Relaxed point defects in Ir2Pd (P-3m1)

Each is one defect in a periodic cell, named by the atoms that it adds and removes. Nearby atoms may have rearranged, and its site needn't be the most stable one. Unless it was free, the lattice is the bulk crystal's, which may come from another functional.

One Ir vacancy (Ir31Pd16), relaxed in r2SCAN:
47
Lattice="-8.1835 -4.7247 0 6.8196 -2.3624 -6.6978 -8.1835 -4.7247 13.3957" pbc="T T T"
Pd -1.36 -7.067 -6.637
Ir 1.355 -5.511 -4.415
Ir 2.733 -3.147 -4.424
Ir -2.682 -6.273 -2.349
Ir -0.051 -6.277 -2.346
Ir -1.37 -3.993 -2.346
Ir 1.343 -3.949 -2.287
Ir 4.086 -3.936 -2.277
Ir 2.726 -1.581 -2.277
Pd -4.095 -7.089 -0.002
Pd -1.365 -7.085 -0.01
Pd -5.461 -4.724 0.007
Pd -2.727 -4.726 -0.01
Pd -0.007 -4.729 -0.012
Pd -1.367 -2.352 -0.011
Pd 1.355 -2.359 -0.004
Ir -8.203 -7.88 2.271
Ir -5.452 -7.873 2.27
Ir -9.538 -5.511 2.268
Ir -6.821 -5.521 2.275
Ir -4.082 -5.495 2.284
Ir -1.363 -5.512 2.277
Ir -2.727 -3.151 2.272
Ir -6.816 -8.66 4.417
Ir -8.187 -6.27 4.408
Ir -5.45 -6.289 4.421
Ir -2.726 -6.299 4.45
Ir 0.005 -6.294 4.447
Ir -4.094 -3.936 4.427
Ir -1.357 -3.936 4.447
Pd -5.467 -9.452 6.693
Pd -9.549 -7.092 6.705
Pd -6.828 -7.096 6.693
Pd -4.086 -7.084 6.708
Pd -5.448 -4.732 6.687
Pd -4.093 -2.372 6.694
Pd -10.892 -9.456 6.759
Pd -8.2 -9.459 6.764
Ir -12.27 -10.229 8.966
Ir -13.653 -7.889 8.969
Ir -10.92 -7.871 8.973
Ir -8.187 -7.883 8.981
Ir -9.528 -5.512 8.982
Ir -6.82 -5.511 8.97
Ir -12.251 -8.679 11.106
Ir -10.9 -6.3 11.119
Ir -8.184 -6.302 11.125

One Pd vacancy (Ir32Pd15), relaxed in r2SCAN:
47
Lattice="-8.1835 -4.7247 0 6.8196 -2.3624 -6.6978 -8.1835 -4.7247 13.3957" pbc="T T T"
Ir -1.362 -5.526 -4.423
Ir 2.728 -3.15 -4.424
Ir -2.728 -6.301 -2.269
Ir -1.362 -3.932 -2.265
Ir 1.359 -3.932 -2.269
Ir 2.718 -1.567 -2.272
Pd -4.115 -7.08 -0.002
Pd -5.533 -4.722 0.005
Pd -2.733 -4.716 0
Pd 0.006 -4.701 0.002
Pd -4.092 -2.362 0
Pd -1.327 -2.294 -0.005
Pd 1.317 -2.282 0
Ir -8.185 -7.862 2.272
Ir -5.458 -7.868 2.269
Ir -9.534 -5.505 2.27
Ir -6.831 -5.504 2.275
Ir -4.097 -5.511 2.265
Ir -1.363 -5.513 2.269
Ir -5.461 -3.153 2.268
Ir -2.728 -3.149 2.273
Ir -6.82 -8.663 4.424
Ir -8.185 -6.299 4.428
Ir -5.45 -6.301 4.433
Ir -2.717 -6.308 4.423
Ir -6.818 -3.936 4.435
Ir -4.089 -3.944 4.429
Ir -1.363 -3.95 4.426
Ir -2.729 -1.576 4.424
Pd -8.22 -9.518 6.703
Pd -9.553 -7.111 6.696
Pd -6.814 -7.096 6.698
Pd -4.014 -7.09 6.693
Pd -2.681 -4.805 6.698
Pd -8.183 -4.725 6.698
Pd -5.432 -4.731 6.7
Pd -4.092 -2.362 6.698
Ir -12.265 -10.244 8.97
Ir -13.638 -7.874 8.971
Ir -10.907 -7.88 8.967
Ir -8.185 -7.88 8.963
Ir -9.549 -5.513 8.961
Ir -6.819 -5.511 8.967
Ir -12.276 -8.662 11.122
Ir -10.906 -6.297 11.128
Ir -8.185 -6.286 11.121
Ir -6.833 -3.945 11.126
